Relaxed structures: amorphous SiO2/HfO2 with an oxide layer of 75% Te and 25% Nb

Each slab has the added oxide between SiO2 below and HfO2 above. Learned potentials melted, quenched and relaxed it. DFT then relaxed only its middle, for up to 12 steps.

A slab (Hf24Nb2O113Si24Te6), relaxed in r2SCAN:
169
Lattice="10.5 0 0 0 10.5 0 0 0 30" pbc="T T F"
O 1.223 1.496 5.32
O 0.797 4.043 5.313
O 8.543 4.627 5.289
O 10.306 6.548 5.311
O 5.775 4.204 5.55
O 3.434 2.932 5.604
O 0.224 9.252 5.649
Si 10.056 5 5.793
Si 1.808 2.898 5.929
Si 1.114 0.074 6.101
Si 7.151 4.893 6.113
O 6.842 6.506 6.145
O 2.092 7.518 6.141
Si 0.482 7.724 6.193
O 2.669 10.062 6.154
Si 4.738 3.371 6.507
O 4.549 8.046 6.451
Si 3.081 8.616 6.789
Si 5.918 7.465 7.082
O 5.706 2.26 7.277
O 10.038 4.964 7.424
O 0.391 0.531 7.469
O 1.788 3.089 7.566
O 7.397 4.171 7.56
O 6.677 8.809 7.564
O 8.363 1.619 7.654
O 4.088 4.281 7.703
O 0.072 7.45 7.769
Si 7.131 2.637 8.044
Si 9.507 0.617 8.277
Si 2.647 4.184 8.439
O 1.87 5.605 8.428
Si 0.286 5.98 8.449
O 5.611 6.534 8.374
O 2.691 8.867 8.354
O 8.942 9.605 8.382
Si 7.537 9.067 8.909
O 6.705 2.514 9.56
O 7.612 7.614 9.663
O 9.696 1.261 9.817
Si 6.5 6.416 9.753
O 3.065 3.864 9.934
O 10.02 5.928 9.858
Si 3.113 8.913 9.931
O 6.959 10.181 9.947
O 4.733 8.985 9.992
O 7.231 5.005 10.137
O 2.655 10.376 10.535
Si 6.861 3.546 10.772
O 10.442 3.575 10.869
O 2.656 7.633 10.852
O 5.524 6.649 11.016
Si 5.753 9.797 10.957
Si 9.576 2.224 11.128
Si 10.254 5.14 11.253
Si 3.796 3.809 11.362
O 5.425 3.667 11.504
O 8.084 2.801 11.575
O 4.955 0.509 11.66
Si 3.341 0.755 11.746
O 3.222 2.363 11.826
O 1.052 5.796 11.849
O 3.428 5.186 12.14
Si 2.453 6.538 12.083
O 6.343 8.872 12.143
O 9.127 5.265 12.417
Si 5.843 7.35 12.439
O 10.213 1.487 12.454
O 2.576 0.238 13.069
O 7.016 6.558 13.166
O 4.57 7.356 13.36
O 2.225 7.263 13.514
Si 8.487 6.156 13.606
Nb 0.924 0.913 13.813
O 9.324 7.521 13.839
O 0.371 9.576 14.035
O 1.952 2.648 14.073
O 8.271 5.383 15.026
Te 0.315 7.964 14.991
Nb 3.583 7.147 15.075
Te 3.29 2.743 15.377
O 0.362 1.245 15.52
O 5.064 8.86 15.548
O 3.428 0.917 15.647
Te 8.626 3.34 15.56
O 2.334 5.806 15.652
O 5.026 6.138 15.783
Te 6.831 9.388 15.931
O 2.715 8.548 16.04
O 10.209 4.026 16.282
O 9.766 8.534 16.432
O 7.03 3.743 16.5
O 2.123 3.031 16.817
Hf 6.69 5.73 16.812
O 7.207 7.815 16.909
O 8.847 1.905 16.991
O 6.014 0.046 17.148
Hf 3.917 9.944 17.088
Hf 1.379 5.068 17.322
Hf 0.401 1.918 17.48
O 8.286 5.876 18.075
O 0.987 0.203 18.207
O 3.08 5.364 18.203
Hf 9.124 7.784 18.262
O 3.656 1.019 18.388
O 0.34 6.371 18.434
O 5.774 5.587 18.611
O 8.435 9.739 18.608
O 0.643 3.639 18.679
O 3.996 8.768 18.669
Hf 7.927 1.66 18.858
O 4.298 3.377 19.374
O 7.682 3.465 19.387
O 9.856 1.667 19.613
Te 4.226 5.261 19.749
O 0.004 8.372 19.791
O 6.597 0.736 19.874
Hf 7.572 5.348 20.027
O 7.883 7.473 19.976
Te 3.876 1.669 20.117
Hf 0.397 10.308 20.071
O 2.02 2.041 20.446
Hf 7.427 9.44 20.403
Hf 0.647 6.542 20.538
Hf 0.447 3.277 20.605
Hf 3.699 8.678 20.586
O 2.39 7.264 20.703
O 1.757 4.778 20.933
O 9.489 4.95 20.91
O 5.853 4.957 21.027
O 2.246 10.002 20.951
O 5.553 9.216 21.11
O 9.143 10.141 21.129
O 0.408 1.038 22.684
O 3.914 1.034 22.678
O 7.419 1.035 22.679
O 0.417 6.29 22.692
O 3.923 6.289 22.684
O 7.418 6.288 22.688
O 0.415 3.764 22.882
O 3.918 3.761 22.869
O 7.417 3.76 22.878
O 0.413 9.01 22.884
O 3.914 9.009 22.878
O 7.417 9.007 22.88
Hf 2.168 4.88 23.168
Hf 5.668 4.878 23.166
Hf 9.165 4.88 23.174
Hf 2.164 10.127 23.167
Hf 5.666 10.123 23.161
Hf 9.164 10.127 23.168
Hf 0.414 2.292 24.268
Hf 3.916 2.292 24.26
Hf 7.415 2.287 24.265
Hf 0.415 7.543 24.278
Hf 3.917 7.54 24.271
Hf 7.415 7.54 24.274
O 2.163 0.999 24.635
O 5.666 0.996 24.63
O 9.161 0.997 24.641
O 2.174 6.248 24.643
O 5.667 6.245 24.644
O 9.165 6.247 24.65
O 2.169 3.44 24.69
O 5.663 3.437 24.691
O 9.163 3.439 24.698
O 2.165 8.691 24.698
O 5.665 8.689 24.694
O 9.163 8.691 24.702

A slab (Hf24Nb2O113Si24Te6), relaxed in r2SCAN:
169
Lattice="10.5 0 0 0 10.5 0 0 0 30" pbc="T T F"
O 5.078 5.465 5.343
O 4.267 8.167 5.289
O 4.216 2.88 5.418
O 3.462 0.288 5.532
O 9.48 2.924 5.729
O 1.594 2.156 5.811
O 6.843 3.628 5.782
O 1.657 8.867 5.928
Si 5.261 3.991 6.043
Si 5.203 6.975 5.968
Si 3.259 9.254 6.039
Si 3.172 1.799 6.088
O 6.788 7.422 6.071
O 10.28 0.239 6.164
O 8.656 5.58 6.252
O 9.494 8.159 6.3
Si 0.085 1.847 6.361
Si 8.335 3.964 6.356
Si 8.275 7.118 6.732
Si 0.212 9.227 6.652
O 4.516 6.729 7.408
O 3.715 9.208 7.61
O 3.427 1.845 7.699
O 4.916 3.97 7.655
O 8.313 3.641 7.937
O 0.013 2.103 7.962
O 0.502 9.185 8.27
O 8.092 7.309 8.353
Si 3.869 7.798 8.408
Si 4.4 2.756 8.628
Si 9.313 2.744 8.83
O 2.362 7.375 8.835
O 5.733 1.923 9.023
Si 1.132 8.208 9.411
O 8.345 1.667 9.556
O 10.475 7.133 9.743
Si 8.863 7.264 9.793
O 10.009 3.683 9.945
O 4.381 8.34 9.887
O 3.538 3.004 9.998
Si 6.821 1.385 10.052
O 6.71 10.262 10.181
O 6.149 4.466 10.33
O 3.451 0.422 10.441
O 8.297 6.045 10.64
O 8.661 8.616 10.65
O 1.845 8.944 10.688
O 1.236 1.972 10.869
Si 3.451 9.345 10.852
Si 2.856 1.835 10.999
Te 4.404 5.342 11.088
Si 0.318 3.251 11.278
Si 7.056 5.33 11.354
Si 7.539 9.5 11.357
O 6.533 1.927 11.563
O 1.298 4.445 11.746
O 5.829 6.362 11.824
O 3.055 6.284 12.275
O 6.563 8.664 12.317
O 8.19 0.124 12.354
O 9.715 2.955 12.426
O 3.993 9.218 12.366
O 4.717 4.051 12.46
O 3.183 2.019 12.552
O 7.675 4.626 12.652
Si 7.04 1.151 12.911
Si 1.873 5.401 12.937
Si 5.361 9.216 13.265
Si 8.575 3.546 13.406
Te 0.529 8.288 13.543
O 5.831 0.283 13.587
O 0.681 6.222 13.637
O 0.6 10.395 13.602
O 7.63 2.295 13.886
Te 3.972 3.21 13.994
O 2.533 4.444 14.108
O 5.184 8.316 14.585
O 0.674 2.58 14.666
O 9.468 8.278 14.656
O 9.093 4.265 14.768
O 1.892 8.349 14.798
O 5.194 4.558 14.942
Nb 0.31 0.873 15.095
O 9.027 0.293 15.471
Te 0.139 4.332 15.887
Si 8.854 9.203 15.905
O 1.701 0.248 16.229
O 7.334 8.825 16.226
O 6.709 6.173 16.285
Nb 5.66 7.7 16.369
Te 6.3 4.167 16.451
O 4.971 2.776 16.865
O 9.814 5.716 16.917
O 4.223 6.58 16.908
Te 2.116 8.977 16.856
O 4.003 9.403 16.932
O 10.134 2.902 17.06
O 9.923 9.086 17.12
O 5.77 4.657 18.35
O 5.766 7.979 18.465
O 5.899 0.766 18.686
O 1.437 9.758 18.673
O 3.355 0.916 18.816
Hf 4.568 2.501 18.79
O 3.257 4.263 18.805
O 8.256 4.294 18.76
Hf 9.421 6.068 18.821
O 8.366 7.842 18.843
O 8.874 0.805 18.945
Hf 4.28 6.116 18.887
Hf 9.601 2.758 19.03
O 3.285 7.9 18.982
Hf 4.563 9.691 19.006
Hf 9.797 9.364 19.159
O 0.308 7.414 19.401
O 0.221 4.638 19.491
O 0.792 2.293 19.955
Hf 7.195 0.811 20.25
Hf 1.942 0.704 20.3
O 5.926 2.69 20.295
Hf 1.962 4.14 20.325
Hf 6.962 4.428 20.308
Hf 6.983 7.85 20.289
O 5.734 6.132 20.406
Hf 1.878 8.059 20.374
O 5.922 9.573 20.537
O 2.828 6.055 20.682
O 8.346 6.055 20.743
O 3.175 2.529 20.811
O 8.413 2.628 20.771
O 8.391 9.539 20.762
O 3.285 9.642 20.789
O 0.573 9.695 20.819
O 1.992 0.832 22.432
O 7.242 0.829 22.433
O 1.992 4.33 22.434
O 7.239 4.331 22.434
O 1.992 7.831 22.431
O 7.242 7.827 22.431
O 4.52 0.831 22.633
O 9.772 0.828 22.632
O 4.52 4.334 22.632
O 9.77 4.325 22.633
O 4.521 7.831 22.63
O 9.77 7.828 22.63
Hf 3.409 2.582 22.917
Hf 8.659 2.576 22.918
Hf 3.408 6.083 22.917
Hf 8.659 6.077 22.917
Hf 3.409 9.58 22.917
Hf 8.66 9.579 22.917
Hf 0.748 0.826 24.02
Hf 5.995 0.829 24.019
Hf 0.746 4.325 24.02
Hf 5.994 4.331 24.02
Hf 0.745 7.827 24.018
Hf 5.997 7.829 24.019
O 2.043 2.578 24.39
O 4.849 2.583 24.445
O 7.29 2.579 24.389
O 10.102 2.576 24.445
O 2.043 6.081 24.391
O 4.852 6.083 24.444
O 7.294 6.082 24.391
O 10.103 6.077 24.442
O 2.043 9.579 24.39
O 4.851 9.579 24.444
O 7.292 9.582 24.389
O 10.102 9.577 24.444

A slab (Hf24Nb2O113Si24Te6), relaxed in r2SCAN:
169
Lattice="10.5 0 0 0 10.5 0 0 0 30" pbc="T T F"
O 6.141 0.869 5.24
O 5.346 5.989 5.418
O 4.824 8.987 5.361
O 8.602 1.873 5.527
O 6.362 3.542 5.467
O 3.577 0.885 5.861
Si 7.016 2.098 5.867
Si 4.957 0.007 5.968
O 0.947 1.643 6.001
O 10.083 3.88 5.99
Si 5.143 7.518 6.028
O 1.465 5.712 6.095
O 9.335 6.486 6.051
Si 9.977 2.309 6.336
Si 5.979 4.816 6.397
Si 10.425 5.354 6.546
O 6.708 7.78 6.508
Si 2.174 0.802 6.681
O 1.809 9.721 6.653
Si 7.979 6.825 6.926
O 3.753 7.246 6.891
O 7.331 5.355 7.116
Si 2.366 6.455 7.245
O 6.782 2.084 7.48
O 5.356 10.391 7.566
O 5.014 4.557 7.677
O 1.222 7.476 7.79
O 9.706 1.882 7.882
Si 1.21 9.049 8
O 10.347 5.186 8.162
O 8.545 7.534 8.246
Si 6.513 0.741 8.337
O 2.41 1.189 8.277
O 10.334 9.829 8.275
O 2.702 5.34 8.372
O 7.905 10.429 8.355
Si 9.359 0.531 8.717
Si 4.13 4.897 8.993
O 2.184 9.379 9.298
Si 2.421 0.434 9.698
O 6.054 1.398 9.742
O 4.116 3.473 9.82
Si 10.155 5.059 9.789
O 4.806 6.083 9.825
Si 8.633 7.494 9.851
O 8.861 5.949 10.207
O 9.322 0.761 10.307
Si 4.76 2.117 10.448
O 9.749 3.61 10.383
O 9.901 8.329 10.397
O 3.777 0.82 10.455
O 0.97 5.581 10.618
O 7.355 8.087 10.649
O 1.329 0.995 10.723
Si 4.654 6.529 11.367
Si 10.433 0.837 11.495
O 4.889 8.171 11.513
O 7.633 2.753 11.858
Si 9.144 3.306 11.894
O 3.287 5.943 11.915
Si 1.686 6.232 11.932
O 1.477 7.859 11.876
Si 10.443 8.415 11.932
O 5.162 2.405 11.992
Si 6.468 7.825 11.964
O 6.07 6.233 12.162
O 10.096 2.082 12.446
O 10.422 9.974 12.364
Te 6.604 1.285 12.644
O 9.182 4.589 12.829
O 9.577 7.528 12.942
O 6.908 8.671 13.249
O 1.174 5.729 13.349
Te 3.443 9.87 13.274
O 4.985 0.352 13.628
O 2.185 0.655 13.938
Hf 9.77 5.891 14.152
O 7.007 1.71 14.411
O 2.832 3.046 14.802
O 3.659 8.841 14.792
O 7.913 6.638 14.959
Te 7.591 8.477 15.062
O 0.337 4.363 15.199
Si 2.278 1.554 15.307
Te 2.196 4.634 15.616
O 8.367 3.844 15.748
O 0.106 7.197 15.669
O 0.784 1.786 15.891
O 6.014 8.444 15.971
O 5.851 3.82 16.193
O 3.293 0.87 16.346
Hf 6.899 2.07 16.377
Nb 10.116 3.135 16.747
Hf 4.225 9.414 16.739
O 8.843 1.645 16.849
Te 7.242 4.929 16.946
O 2.12 9.12 16.857
Nb 0.485 8.411 16.998
O 5.811 0.524 17.133
O 1.697 3.894 17.24
O 9.669 9.686 17.255
O 9.597 4.858 17.578
O 4.24 7.906 18.024
O 7.303 3.498 18.21
O 10.494 2.42 18.585
Te 2.541 1.33 18.714
O 0.483 7.552 18.698
Hf 9.464 0.573 18.798
O 8.024 6.851 18.836
O 4.256 2.378 18.865
O 3.708 10.345 18.912
O 7.59 1.259 19.103
Hf 5.681 0.624 19.234
Hf 9.795 5.876 19.294
O 0.966 10.438 19.484
O 3.79 5.422 19.734
O 6.188 9.333 19.652
O 1.008 4.967 19.883
Hf 4.123 7.32 19.898
O 9.12 9.511 20.033
Hf 7.58 3.015 20.333
Hf 7.582 8.076 20.302
Hf 4.343 3.698 20.446
O 9.093 4.345 20.402
Hf 0.406 3.259 20.459
O 6.123 4.328 20.54
Hf 0.564 8.678 20.46
O 2.305 2.18 20.591
O 2.321 7.681 20.77
O 5.81 1.804 20.898
O 9.38 1.821 20.878
O 5.871 7.087 20.899
O 9.551 7.189 20.929
O 0.615 3.129 22.526
O 4.109 3.132 22.524
O 7.617 3.129 22.523
O 0.614 8.378 22.521
O 4.109 8.381 22.521
O 7.617 8.379 22.519
O 0.618 0.602 22.716
O 4.117 0.606 22.715
O 7.618 0.604 22.717
O 0.62 5.851 22.717
O 4.117 5.855 22.716
O 7.619 5.853 22.711
Hf 2.367 1.723 23.009
Hf 5.868 1.721 23.007
Hf 9.369 1.72 23.009
Hf 2.367 6.972 23.008
Hf 5.869 6.97 23.002
Hf 9.37 6.97 23.004
Hf 0.618 4.385 24.11
Hf 4.117 4.388 24.108
Hf 7.619 4.387 24.104
Hf 0.617 9.634 24.106
Hf 4.116 9.637 24.105
Hf 7.618 9.633 24.104
O 2.368 0.287 24.535
O 5.867 0.285 24.534
O 9.368 0.283 24.536
O 2.366 3.096 24.481
O 5.867 3.096 24.475
O 9.368 3.093 24.479
O 2.37 5.538 24.537
O 5.87 5.536 24.531
O 9.367 5.536 24.533
O 2.365 8.345 24.477
O 5.867 8.345 24.47
O 9.367 8.342 24.474

A slab (Hf24Nb2O113Si24Te6), relaxed in r2SCAN:
169
Lattice="10.5 0 0 0 10.5 0 0 0 30" pbc="T T F"
O 1.266 4.502 5.188
O 0.423 7.21 5.297
O 9.204 5.132 5.365
O 2.024 1.841 5.514
O 6.231 4.824 5.553
O 7.524 7.031 5.622
O 1.295 9.807 5.582
O 9.134 9.117 5.737
O 6.347 9.361 5.703
Si 0.225 5.643 5.753
O 3.734 3.728 5.897
Si 2.143 3.384 6.017
Si 7.704 5.474 5.96
Si 0.193 8.676 6.022
O 3.873 10.435 6.106
Si 2.305 0.413 6.247
Si 7.675 8.526 6.184
Si 4.957 4.532 6.582
Si 5.14 9.681 6.779
O 4.251 5.845 7.22
O 0.579 5.734 7.347
O 7.866 5.01 7.508
O 4.654 8.32 7.518
O 1.551 3.405 7.559
O 0.396 8.59 7.613
O 2.048 0.667 7.831
O 5.615 3.677 7.799
O 7.579 8.41 7.809
O 5.914 10.472 7.98
O 7.849 2.363 8.248
Si 7.139 3.821 8.328
Si 4.088 7.032 8.308
Si 1.022 4.642 8.471
O 2.556 7.418 8.658
Si 7.001 9.549 8.803
Si 1.189 8.236 8.961
O 8.318 10.413 9.111
O 10.463 1.387 9.222
O 10.033 4.399 9.236
Si 1.459 0.694 9.307
Si 8.81 1.43 9.275
O 4.769 6.471 9.677
O 7.369 4.307 9.843
O 1.935 4.908 9.78
O 1.463 9.639 9.761
O 0.224 7.49 9.954
O 6.211 8.995 10.068
O 2.599 1.443 10.213
Si 8.846 4.822 10.285
O 8.678 6.369 10.698
O 8.426 1.787 10.79
Si 4.684 6.224 11.293
Si 9.993 7.097 11.323
Si 1.801 5.118 11.421
Si 5.555 9.191 11.531
Si 3.509 1.236 11.562
O 4.334 10.302 11.562
O 9.182 4.134 11.704
O 4.638 2.421 11.782
O 5.585 4.953 11.819
O 3.183 5.864 11.786
O 0.59 6.066 11.939
O 5.072 7.676 11.951
Si 8.698 2.663 12.101
O 1.611 3.712 12.199
O 9.454 8.178 12.394
Si 5.657 3.473 12.537
O 6.784 9.685 12.452
O 2.323 1.303 12.702
O 7.183 2.849 12.734
O 10.049 2.079 12.855
Si 1.165 2.418 13.068
Nb 8.119 8.914 13.606
O 5.142 3.675 14.06
O 9.053 10.18 14.347
O 1.307 2.58 14.671
O 7.851 7.297 14.707
O 6.439 9.308 14.98
Te 5.807 0.661 15.806
Nb 5.279 4.187 15.893
Te 10.412 2.512 16.037
O 10.28 4.396 16.03
Te 6.592 7.653 16.069
O 6.709 5.212 16.178
O 3.856 5.266 16.375
O 7.525 0.905 16.512
O 5.329 2.544 16.744
O 7.805 8.42 17.258
O 5.375 10.149 17.321
O 1.127 2.15 17.386
O 1.639 7.223 17.507
Te 9.662 5.298 17.869
Hf 2.597 5.516 17.946
O 8.781 3.671 18.14
Te 1.222 9.043 18.183
Hf 7.38 10.224 18.244
O 0.868 4.587 18.36
O 3.221 3.722 19.006
O 8.804 0.715 19.146
O 10.2 8.375 19.053
O 0.888 0.394 19.497
O 6.347 1.25 19.495
Hf 1.482 2.443 19.467
O 2.577 8.961 19.464
O 6.395 3.829 19.619
O 3.234 6.314 19.574
O 6.313 6.553 19.625
Hf 8.048 2.635 19.8
O 9.674 5.801 19.802
O 6.574 9.144 19.751
O 3.174 1.337 19.855
Te 4.955 7.911 19.913
Hf 4.748 2.654 20.019
O 10.067 2.732 20.318
Hf 9.854 7.805 20.988
Hf 9.951 0.419 21.052
O 1.559 3.935 21.079
Hf 6.553 5.294 21.145
Hf 2.523 10.304 21.09
O 4.557 9.451 21.232
Hf 6.427 0.059 21.275
Hf 2.966 5.312 21.25
O 8.624 9.375 21.263
O 8.176 4.047 21.356
O 4.652 4.197 21.376
Hf 10.135 4.632 21.381
O 0.77 9.255 21.471
O 8.08 1.404 21.636
O 4.743 6.796 21.62
O 1.255 1.355 21.734
O 5.016 1.52 21.699
O 1 6.453 21.664
O 8.251 6.667 21.746
O 2.947 0.218 23.322
O 6.454 0.215 23.328
O 9.944 0.218 23.326
O 2.952 5.472 23.323
O 6.456 5.464 23.326
O 9.952 5.467 23.323
O 2.953 2.742 23.524
O 6.453 2.739 23.531
O 9.95 2.743 23.526
O 2.95 7.995 23.508
O 6.449 7.989 23.516
O 9.947 7.992 23.512
Hf 1.199 1.628 23.812
Hf 4.7 1.628 23.818
Hf 8.201 1.625 23.819
Hf 1.199 6.877 23.8
Hf 4.698 6.875 23.806
Hf 8.2 6.873 23.806
Hf 2.953 4.214 24.908
Hf 6.454 4.21 24.913
Hf 9.954 4.213 24.91
Hf 2.949 9.458 24.902
Hf 6.45 9.456 24.906
Hf 9.948 9.457 24.905
O 1.195 0.247 25.277
O 4.695 0.246 25.28
O 8.198 0.245 25.286
O 1.204 3.062 25.339
O 4.702 3.062 25.345
O 8.204 3.06 25.347
O 1.201 5.503 25.274
O 4.7 5.502 25.278
O 8.204 5.501 25.281
O 1.2 8.307 25.328
O 4.697 8.306 25.332
O 8.199 8.304 25.333

A slab (Hf24Nb2O113Si24Te6), relaxed in r2SCAN:
169
Lattice="10.5 0 0 0 10.5 0 0 0 30" pbc="T T F"
O 4.432 2.27 5.195
O 1.666 3.479 5.312
O 6.175 0.134 5.481
O 9.395 3.806 5.54
O 7.003 2.709 5.613
Si 5.783 1.675 5.923
Si 3.135 2.977 5.928
O 8.606 9.774 5.864
O 6.801 7.912 6.137
O 7.207 5.324 6.155
O 0.163 8.031 6.187
Si 0.353 3.848 6.264
Si 7.929 3.869 6.266
Si 7.053 9.508 6.307
O 0.58 0.2 6.421
O 3.737 4.37 6.494
O 2.503 6.864 6.64
Si 10.016 9.482 6.604
O 2.725 1.775 6.934
O 0.433 5.36 6.88
Si 6.63 6.561 7.042
Si 0.928 6.899 7.093
Si 3.577 5.791 7.239
O 5.041 6.431 7.331
Si 1.262 1.297 7.424
O 0.365 2.667 7.41
O 5.627 1.62 7.557
O 8.175 3.65 7.853
O 6.676 9.743 7.88
O 9.646 9.429 8.172
O 7.392 6.573 8.487
Si 6.426 0.661 8.615
O 0.65 7.372 8.649
O 2.892 5.455 8.671
O 1.536 0.612 8.852
O 7.923 1.244 8.877
Si 8.101 2.849 9.253
Si 10.151 8.443 9.357
O 5.766 0.356 10.04
Si 7.445 7.15 9.979
O 6.762 3.293 10.062
Si 3.126 4.865 10.173
O 8.943 7.739 10.165
O 9.335 3.225 10.257
O 4.723 4.856 10.273
Si 1.555 10.467 10.327
O 6.431 8.324 10.406
O 2.545 3.368 10.51
O 0.391 9.359 10.452
O 7.116 5.821 10.811
O 2.936 9.747 10.768
Si 6.145 4.534 10.9
Si 6.285 9.765 11.143
O 1.241 1.177 11.332
O 2.48 5.792 11.305
O 9.773 5.574 11.562
Si 9.634 3.967 11.697
Si 1.83 2.613 11.772
O 7.682 10.152 11.857
Si 3.58 9.373 12.223
O 5.137 9.734 12.237
O 0.538 3.428 12.28
O 6.008 4.229 12.48
O 3.491 7.802 12.58
Si 2.339 6.656 12.666
O 0.926 7.386 12.722
O 8.475 3.591 12.779
Te 8.826 0.672 13.048
O 2.805 2.37 13.046
Te 9.511 6.865 12.999
O 7.746 6.059 13.398
O 2.913 10.238 13.39
Si 7.291 4.521 13.478
O 2.563 5.761 14.026
O 9.559 9.797 14.044
Si 2.98 1.159 14.18
O 10.148 5.601 14.279
O 7.849 1.129 14.561
O 6.18 8.366 14.679
O 4.424 1.432 14.868
O 6.806 4.194 14.949
Te 4.043 4.467 14.961
O 1.815 1.111 15.249
Te 4.635 8.107 15.518
Nb 0.874 5.307 15.722
O 4.811 5.956 15.915
O 2.532 4.245 16.044
Hf 9.023 0.024 16.057
O 0.098 9.406 16.514
O 4.926 3.477 16.579
O 0.883 6.857 16.565
Te 5.215 1.559 16.752
O 10.139 1.464 16.867
O 0.002 4.23 16.857
Nb 6.703 4.852 16.882
Hf 1.49 0.466 17.132
O 7.378 6.508 17.07
O 5.012 8.82 17.217
O 7.83 9.548 17.175
O 7.815 3.471 17.379
O 3.511 1.332 17.461
O 2.315 9.217 17.726
Hf 0.391 8.212 18.155
Hf 10.345 2.962 18.481
Hf 7.147 8.225 18.521
O 1.516 1.83 18.607
O 5.989 4.705 18.655
O 5.466 2.036 18.815
O 9.082 7.484 18.917
O 8.719 1.65 18.974
O 1.917 7.111 19.006
O 5.371 7.199 18.954
Hf 3.654 8.303 19.012
O 0.142 9.999 19.117
Hf 3.2 2.814 19.267
O 1.437 4.099 19.43
Hf 7.281 3.194 19.478
O 9.155 4.283 19.489
O 6.661 9.775 19.65
O 3.787 4.585 20.118
O 3.914 9.817 20.094
Te 9.331 0.375 20.308
Hf 5.441 5.794 20.428
Hf 5.405 0.565 20.471
Hf 2.002 5.743 20.478
Hf 8.81 5.983 20.491
O 10.439 1.796 20.828
O 7.163 7.148 20.795
O 3.722 1.909 20.855
O 7.089 4.612 20.875
O 0.167 6.63 20.94
O 3.657 7.035 20.887
O 7.032 1.818 20.953
O 1.89 0.596 22.575
O 5.391 0.6 22.575
O 8.897 0.595 22.576
O 1.889 5.846 22.576
O 5.387 5.848 22.574
O 8.897 5.847 22.576
O 1.889 3.124 22.771
O 5.386 3.127 22.768
O 8.887 3.124 22.773
O 1.886 8.374 22.774
O 5.385 8.375 22.771
O 8.883 8.373 22.773
Hf 0.138 2.011 23.058
Hf 3.637 2.012 23.058
Hf 7.136 2.014 23.059
Hf 0.135 7.261 23.061
Hf 3.635 7.263 23.06
Hf 7.134 7.263 23.061
Hf 1.889 4.597 24.16
Hf 5.386 4.598 24.159
Hf 8.89 4.598 24.16
Hf 1.887 9.848 24.16
Hf 5.386 9.849 24.16
Hf 8.887 9.847 24.16
O 0.138 0.641 24.533
O 3.636 0.643 24.531
O 7.138 0.642 24.53
O 0.139 5.892 24.535
O 3.636 5.893 24.533
O 7.138 5.892 24.53
O 0.138 3.451 24.582
O 3.639 3.452 24.585
O 7.135 3.453 24.584
O 0.134 8.701 24.585
O 3.637 8.703 24.586
O 7.132 8.701 24.588
